Relaxed surfaces of IrRu2Li3Al6 (P-3m1)

Miller indices refer to the conventional cell with roughly a = 4.2 Å, c = 10.4 Å. A slab's termination, or an adsorbate's site, needn't be the most stable one. Unless it was free, the lattice is the bulk crystal's, which may come from another functional.

A (0001) slab (24 Al, 4 Ir, 12 Li and 8 Ru atoms), relaxed in r2SCAN with the first 30 atoms held:
48
Lattice="4.2393 0 0 0 7.3427 0 0 0 35.1814" pbc="T T F"
Al 2.12 1.224 11.569
Al 0 4.895 11.569
Ru 0 2.448 12.393
Ru 2.12 6.119 12.393
Al 0 0 13.278
Al 2.12 3.671 13.278
Li 2.12 1.224 14.154
Li 0 4.895 14.154
Al 0 2.448 14.993
Al 2.12 6.119 14.993
Ir 0 0 15.873
Ir 2.12 3.671 15.873
Al 2.12 1.224 16.752
Al 0 4.895 16.752
Li 0 2.448 17.591
Li 2.12 6.119 17.591
Al 0 0 18.467
Al 2.12 3.671 18.467
Ru 2.12 1.224 19.352
Ru 0 4.895 19.352
Al 0 2.448 20.176
Al 2.12 6.119 20.176
Li 0 0 21.063
Li 2.12 3.671 21.063
Al 2.12 1.224 21.949
Al 0 4.895 21.949
Ru 0 2.448 22.774
Ru 2.12 6.119 22.774
Al 0 0 23.659
Al 2.12 3.671 23.659
Li 2.12 6.113 7.087
Al 0 0.119 8.21
Al 2.12 3.602 8.211
Ru 0 4.954 8.968
Ru 2.12 1.19 9.09
Al 0 2.502 9.647
Al 2.12 6.081 9.805
Li 0 0.015 10.733
Li 2.12 3.655 10.729
Li 2.12 1.209 24.478
Li 0 4.911 24.476
Al 0 2.478 25.373
Al 2.12 6.076 25.483
Ir 0 0.023 26.154
Ir 2.12 3.635 26.264
Al 2.12 1.134 26.977
Al 0 4.966 26.99
Li 0 2.458 28.087

A (0001) slab (12 Al, 2 Ir, 6 Li and 4 Ru atoms), relaxed in r2SCAN with the first 14 atoms held:
24
Lattice="4.2393 0 0 -2.1196 3.6713 0 0 0 34.3427" pbc="T T F"
Al 2.12 1.224 11.569
Ru 0 2.448 12.393
Al 0 0 13.278
Li 2.12 1.224 14.154
Al 0 2.448 14.993
Ir 0 0 15.873
Al 2.12 1.224 16.752
Li 0 2.448 17.591
Al 0 0 18.467
Ru 2.12 1.224 19.352
Al 0 2.448 20.176
Li 0 0 21.063
Al 2.12 1.224 21.949
Ru 0 2.448 22.774
Li 0 2.448 7.077
Al 0 0 8.26
Ru 2.12 1.224 8.971
Al 0 2.448 9.792
Li 0 0 10.75
Al 0 0 23.646
Li 2.12 1.224 24.472
Al 0 2.448 25.486
Ir 0 0 26.145
Al 2.12 1.224 26.975

A (10-11) slab (36 Al, 6 Ir, 18 Li and 12 Ru atoms), relaxed in r2SCAN:
72
Lattice="8.4786 0 0 2.1196 11.0108 0 0 0 24.8117" pbc="T T F"
Li 2.118 1.177 7.07
Li 6.365 1.185 7.097
Li 4.243 4.911 7.088
Al 2.048 3.66 8.22
Al 6.447 3.671 8.206
Al 8.476 7.334 8.221
Al 4.24 7.457 8.195
Al 2.116 10.907 8.218
Al 6.365 10.956 8.243
Ru 4.257 2.46 8.883
Ru 8.473 2.365 8.983
Ru 2.177 6.095 9.008
Ru 6.305 6.101 9.019
Ir 4.243 9.835 9.068
Ir 8.474 9.803 9.058
Al 8.484 4.893 9.606
Al 2.114 8.534 9.693
Al 6.365 8.541 9.696
Al 2.164 1.27 9.795
Al 4.237 4.855 9.829
Al 6.33 1.237 9.859
Li 6.391 3.684 10.727
Li 8.477 7.334 10.721
Li 4.243 7.362 10.71
Li 2.129 10.984 10.731
Li 2.087 3.68 10.76
Li 6.354 10.972 10.753
Al 4.254 2.432 11.461
Al 8.459 2.409 11.518
Al 2.136 6.121 11.513
Al 6.347 6.117 11.527
Al 4.242 9.799 11.57
Al 8.477 9.801 11.559
Ru 8.49 4.886 12.344
Ru 2.125 1.246 12.394
Ru 4.234 4.868 12.418
Ir 2.121 8.566 12.398
Ir 6.358 8.559 12.414
Ru 6.347 1.228 12.468
Al 4.236 7.326 13.241
Al 6.379 3.705 13.293
Al 8.48 7.324 13.253
Al 2.131 11.008 13.285
Al 6.342 11.005 13.298
Al 2.105 3.682 13.351
Li 4.272 2.434 14.052
Li 8.446 2.43 14.084
Li 6.35 6.141 14.08
Li 2.124 6.153 14.058
Li 4.235 9.763 14.102
Li 8.48 9.791 14.09
Al 2.122 1.259 14.983
Al 4.195 4.844 15.017
Al 8.507 4.877 14.953
Al 2.114 8.584 15.116
Al 6.364 8.591 15.119
Al 6.353 1.221 15.206
Ir 4.236 7.29 15.744
Ru 0.054 0.013 15.792
Ru 4.182 0.019 15.803
Ru 6.364 3.75 15.829
Ir 8.483 7.323 15.754
Ru 2.102 3.654 15.929
Al 8.391 2.443 16.606
Al 4.311 2.455 16.592
Al 2.114 6.169 16.568
Al 6.362 6.218 16.594
Al 4.238 9.668 16.617
Al 8.481 9.791 16.591
Li 2.116 1.203 17.723
Li 4.241 4.938 17.742
Li 8.473 4.93 17.714

A (10-12) slab (24 Al, 4 Ir, 12 Li and 8 Ru atoms), relaxed in r2SCAN:
48
Lattice="4.2393 0 0 0 12.7151 0 0 0 26.4084" pbc="T T F"
Al 0 6.43 7.391
Li 0 11.286 7.553
Ru 2.12 5.018 7.77
Li 2.12 1.983 8.302
Al 0 3.767 8.263
Al 2.12 9.754 8.333
Ir 0 8.481 8.864
Al 2.12 7.047 9.162
Al 0 0.6 9.349
Ru 2.12 11.952 9.654
Li 0 5.73 9.83
Al 2.12 4.232 10.112
Al 0 10.608 10.261
Ru 0 2.811 10.651
Li 2.12 9.127 10.778
Al 2.12 1.392 11.084
Al 0 7.782 11.293
Ir 2.12 6.348 11.745
Li 0 12.694 11.784
Al 2.12 11.286 12.14
Al 0 4.932 12.198
Li 2.12 3.524 12.615
Ru 0 9.889 12.768
Al 0 2.125 13.158
Al 2.12 8.465 13.25
Ru 2.12 0.701 13.64
Li 0 7.065 13.793
Al 2.12 5.657 14.21
Al 0 12.019 14.269
Li 2.12 10.611 14.624
Ir 0 4.241 14.664
Al 2.12 2.807 15.115
Al 0 9.197 15.325
Li 0 1.463 15.63
Ru 2.12 7.779 15.757
Al 2.12 12.697 16.148
Al 0 6.358 16.297
Li 2.12 4.859 16.579
Ru 0 11.352 16.755
Al 2.12 9.99 17.059
Al 0 3.542 17.247
Ir 2.12 2.108 17.544
Al 0 0.836 18.076
Al 2.12 6.822 18.145
Li 0 8.607 18.106
Ru 0 5.572 18.639
Li 2.12 12.019 18.855
Al 2.12 4.16 19.017

A (10-14) slab (30 Al, 5 Ir, 15 Li and 10 Ru atoms), relaxed in r2SCAN:
60
Lattice="4.2393 0 0 0 17.9838 0 0 0 22.9316" pbc="T T F"
Li 0 3.066 6.185
Li 0 8.878 6.878
Li 0 15.028 6.872
Ru 0 0.145 7.279
Al 2.12 1.587 7.333
Al 2.12 7.232 7.333
Al 2.12 10.554 7.28
Ru 0 11.926 7.27
Al 2.12 13.288 7.282
Al 2.12 16.776 7.315
Al 2.12 4.458 7.37
Ir 0 5.882 7.406
Al 0 13.466 9.231
Ru 2.12 15.009 9.185
Al 0 16.554 9.224
Al 0 1.565 9.288
Al 0 7.456 9.344
Ru 2.12 8.936 9.287
Al 0 10.441 9.271
Li 2.12 0.136 9.434
Al 0 4.441 9.394
Li 2.12 11.918 9.381
Li 2.12 5.92 9.52
Ir 2.12 3.006 9.58
Al 2.12 13.488 11.295
Al 2.12 16.481 11.321
Al 2.12 10.432 11.436
Ru 0 11.968 11.407
Li 0 15.006 11.357
Ru 0 6.008 11.525
Al 2.12 7.544 11.495
Li 0 8.988 11.466
Ir 0 17.98 11.466
Al 2.12 1.495 11.611
Li 0 2.97 11.574
Al 2.12 4.488 11.637
Li 2.12 12.056 13.411
Ir 2.12 14.97 13.352
Al 0 13.535 13.537
Li 2.12 17.84 13.498
Li 2.12 6.059 13.551
Ru 2.12 9.04 13.644
Al 0 10.52 13.588
Al 0 16.411 13.643
Al 0 1.422 13.707
Ru 2.12 2.967 13.746
Al 0 4.51 13.701
Al 0 7.535 13.66
Ir 0 12.094 15.525
Al 2.12 1.2 15.616
Al 2.12 10.744 15.599
Al 2.12 13.518 15.562
Al 2.12 16.389 15.598
Al 2.12 4.688 15.65
Ru 0 6.05 15.662
Al 2.12 7.422 15.651
Ru 0 17.831 15.653
Li 0 2.948 16.06
Li 0 9.098 16.054
Li 0 14.91 16.747

A (11-20) slab (30 Al, 5 Ir, 15 Li and 10 Ru atoms), relaxed in r2SCAN:
60
Lattice="7.3427 0 0 0 10.3807 0 0 0 22.8986" pbc="T T F"
Li 2.432 1.719 6.835
Li 0 5.19 6.846
Li 4.911 8.661 6.835
Ir 0 0 7.34
Al 4.996 0.953 7.295
Al 7.218 2.517 7.304
Ru 4.889 3.468 7.301
Al 2.557 4.394 7.306
Al 4.785 5.987 7.306
Ru 2.454 6.912 7.301
Al 0.124 7.863 7.304
Al 2.346 9.428 7.295
Ir 3.671 0 9.318
Al 1.231 0.888 9.305
Al 3.673 2.601 9.295
Ru 1.219 3.472 9.279
Al 6.11 4.308 9.294
Al 1.232 6.073 9.294
Ru 6.123 6.909 9.279
Al 3.67 7.78 9.295
Al 6.112 9.492 9.305
Li 6.115 1.72 9.443
Li 3.671 5.19 9.443
Li 1.228 8.661 9.443
Ir 0 0 11.449
Al 4.869 0.868 11.449
Li 2.452 1.724 11.449
Al 0.038 2.623 11.449
Ru 4.896 3.475 11.449
Al 2.4 4.28 11.449
Li 0 5.19 11.449
Al 4.943 6.1 11.449
Ru 2.447 6.905 11.449
Al 7.305 7.758 11.449
Li 4.89 8.657 11.449
Al 2.473 9.513 11.449
Li 6.115 1.72 13.456
Li 3.671 5.19 13.455
Li 1.228 8.661 13.456
Ir 3.671 0 13.581
Al 1.231 0.888 13.593
Al 3.673 2.601 13.603
Ru 1.219 3.472 13.62
Al 6.11 4.308 13.604
Al 1.232 6.073 13.604
Ru 6.123 6.909 13.62
Al 3.67 7.78 13.603
Al 6.112 9.492 13.593
Ir 0 0 15.559
Al 4.996 0.953 15.603
Al 7.218 2.517 15.594
Ru 4.889 3.468 15.597
Al 2.557 4.394 15.593
Al 4.785 5.987 15.593
Ru 2.454 6.912 15.597
Al 0.124 7.863 15.594
Al 2.346 9.428 15.603
Li 2.432 1.719 16.064
Li 0 5.19 16.053
Li 4.911 8.661 16.064

A (10-13) slab (30 Al, 5 Ir, 15 Li and 10 Ru atoms), relaxed in r2SCAN with the first 22 atoms held:
60
Lattice="4.2393 0 0 2.1196 15.135 0 0 0 26.8087" pbc="T T F"
Li 2.12 7.408 11.188
Al 4.239 5.942 11.417
Ir 2.12 4.448 11.616
Al 4.239 2.954 11.815
Li 2.12 1.489 12.045
Al 2.12 15.132 12.246
Ru 4.239 13.635 12.442
Al 2.12 12.178 12.681
Li 4.239 10.68 12.875
Al 2.12 9.181 13.069
Ru 4.239 7.725 13.309
Al 2.12 6.228 13.504
Li 4.239 4.736 13.706
Al 2.12 3.27 13.935
Ir 4.239 1.776 14.134
Al 2.12 0.283 14.334
Li 2.12 13.952 14.563
Al 4.239 12.46 14.764
Ru 2.12 10.963 14.96
Al 4.239 9.507 15.199
Li 2.12 8.008 15.393
Al 4.239 6.51 15.588
Al 4.24 5.357 7.37
Li 2.12 0.854 7.491
Ru 2.12 3.899 7.512
Al 4.24 2.585 7.726
Al 2.12 14.406 8.167
Li 4.24 10.015 8.286
Ru 4.24 13.062 8.348
Al 2.12 11.705 8.532
Al 2.12 8.47 8.934
Al 2.12 5.653 9.236
Ir 4.24 7.123 9.187
Li 4.24 4.202 9.63
Al 2.12 2.675 9.667
Ru 4.24 1.186 9.89
Al 4.24 14.834 10.108
Al 4.24 11.855 10.512
Li 2.12 13.356 10.451
Ru 2.12 10.368 10.736
Al 4.24 8.937 10.966
Ru 2.12 5.06 15.831
Li 2.119 2.049 16.127
Al 4.239 3.562 16.08
Al 4.238 0.613 16.503
Ir 4.238 14.234 16.671
Al 2.119 12.762 16.875
Li 4.238 11.258 16.971
Al 2.118 9.769 17.276
Ru 4.238 8.289 17.506
Al 2.119 6.912 17.59
Al 2.119 3.705 18.013
Ru 4.238 2.358 18.27
Li 4.238 5.403 18.295
Al 2.118 1.001 18.432
Al 4.237 12.893 18.911
Ir 2.118 11.545 19.023
Al 4.238 10.162 19.248
Li 2.118 14.572 19.16
Li 2.118 8.517 19.749
